Relaxed surfaces of La2AuSi3 (Fmmm)

Miller indices refer to the conventional cell with roughly a = 8.3 Å, b = 8.7 Å, c = 14.4 Å. A slab's termination, or an adsorbate's site, needn't be the most stable one. Unless it was free, the lattice is the bulk crystal's, which may come from another functional.

A (111) slab (4 Au, 8 La and 12 Si atoms), relaxed in r2SCAN:
24
Lattice="6.1275 0 0 -2.8303 7.8279 0 0 0 25.045" pbc="T T F"
Si -0.321 2.061 8.008
Si -1.734 6.052 7.99
La 2.995 3.313 8.276
La 1.606 7.198 8.322
Si 1.3 0.474 8.705
Au -0.106 4.397 8.767
Au 2.793 1.007 10.612
Si 1.412 4.93 10.652
La -0.222 2.14 11.17
La -1.676 6.022 11.211
Si 2.848 3.275 11.565
Si 1.461 7.127 11.56
Si 4.2 3.76 13.485
Si 2.812 7.612 13.48
La 1.209 4.865 13.834
La 2.585 0.919 13.875
Au -0.43 2.052 14.433
Si -1.879 5.957 14.393
Si 1.063 2.585 16.34
Au -0.361 6.491 16.278
La 4.055 3.689 16.723
La 2.665 7.574 16.769
Si 2.684 0.998 17.037
Si 1.267 4.835 17.055

A (111) slab (4 Au, 8 La and 12 Si atoms), relaxed in r2SCAN:
24
Lattice="6.1275 0 0 -2.8303 7.8279 0 0 0 25.0192" pbc="T T F"
Si 1.261 4.886 7.934
Au 2.621 0.949 8.111
La -0.281 2.185 8.297
La -1.69 5.989 8.374
Si 2.82 3.324 8.714
Si 1.519 7.107 8.654
Si 4.179 3.775 10.627
Si 2.762 7.575 10.649
La 2.585 0.922 11.111
La 1.213 4.869 11.08
Au -0.448 2.046 11.496
Si -1.84 5.972 11.52
Si 0.907 2.53 13.499
Au -0.486 6.457 13.523
La 3.981 3.634 13.939
La 2.609 7.58 13.908
Si 2.432 0.927 14.37
Si 1.015 4.728 14.392
Si 2.374 5.179 16.305
Si 3.675 1.396 16.365
La 0.756 2.514 16.645
La -0.653 6.318 16.722
Au 2.572 7.554 16.909
Si 3.933 3.616 17.085

A (110) slab (8 Au, 16 La and 24 Si atoms), relaxed in r2SCAN:
48
Lattice="6.1275 0 0 0 14.4144 0 0 0 27.939" pbc="T T F"
La 4.339 0 8.02
Si 1.042 1.159 8.097
Si 1.042 13.256 8.097
La 5.834 3.61 9.341
La 5.834 10.805 9.341
Au 2.728 2.412 9.402
Au 2.728 12.003 9.402
Si 2.556 4.848 9.532
Si 2.556 9.567 9.532
Si 4.163 6.013 10.792
Si 4.163 8.402 10.792
Si 4.259 1.192 10.934
La 1.188 7.207 10.868
Si 4.259 13.222 10.934
La 1.166 0 11.065
Si 5.671 2.379 12.431
Au 5.615 4.836 12.406
Au 5.615 9.578 12.406
Si 5.671 12.035 12.431
La 2.608 3.57 12.474
La 2.608 10.844 12.474
La 4.051 0 13.924
Si 0.983 6.022 13.948
Si 0.983 8.392 13.948
Si 0.914 1.185 13.991
La 3.973 7.207 14.015
Si 0.914 13.229 13.991
Au 2.409 2.371 15.533
La 5.416 3.637 15.465
Si 2.353 4.828 15.508
Si 2.353 9.587 15.508
La 5.416 10.777 15.465
Au 2.409 12.043 15.533
La 0.73 7.207 16.874
Si 3.765 6.015 17.005
Si 3.765 8.4 17.005
La 0.708 0 17.071
Si 3.861 1.195 17.147
Si 3.861 13.22 17.147
Si 5.468 2.359 18.407
Si 5.468 12.055 18.407
Au 5.297 4.795 18.537
Au 5.297 9.619 18.537
La 2.19 3.597 18.598
La 2.19 10.817 18.598
Si 0.854 6.049 19.842
Si 0.854 8.366 19.842
La 3.685 7.207 19.919

A (100) slab (6 Au, 12 La and 18 Si atoms), relaxed in r2SCAN with the first 12 atoms held:
36
Lattice="8.494 0 0 -3.7367 7.6279 0 0 0 26.0817" pbc="T T F"
Au 6.46 1.269 11.984
La 1.22 1.957 11.984
Si 4.385 2.563 11.984
Si 0.372 5.065 11.984
La 3.537 5.671 11.984
Au -1.702 6.359 11.984
Si 3.381 3.189 14.036
Si 1.377 4.439 14.036
La 4.247 0 14.067
Si 7.492 0.625 14.097
La -1.868 3.814 14.067
Si -2.735 7.003 14.097
Si 6.665 1.141 7.683
Si -1.908 6.487 7.683
La 1.153 1.849 7.91
Au 4.598 2.43 7.933
Au 0.159 5.198 7.933
La 3.604 5.779 7.91
La 4.247 0 9.858
Si 7.48 0.632 9.859
Si 3.37 3.196 9.916
La -1.868 3.814 9.858
Si 1.388 4.432 9.916
Si -2.723 6.996 9.859
Si 6.513 1.236 16.174
La 1.171 1.877 16.209
Au 4.434 2.532 16.159
Au 0.323 5.096 16.159
La 3.587 5.751 16.209
Si -1.755 6.392 16.174
Si 7.465 0.642 18.245
Si -2.707 6.986 18.245
La 4.247 0 18.301
Si 3.388 3.185 18.296
La -1.868 3.814 18.301
Si 1.369 4.443 18.296
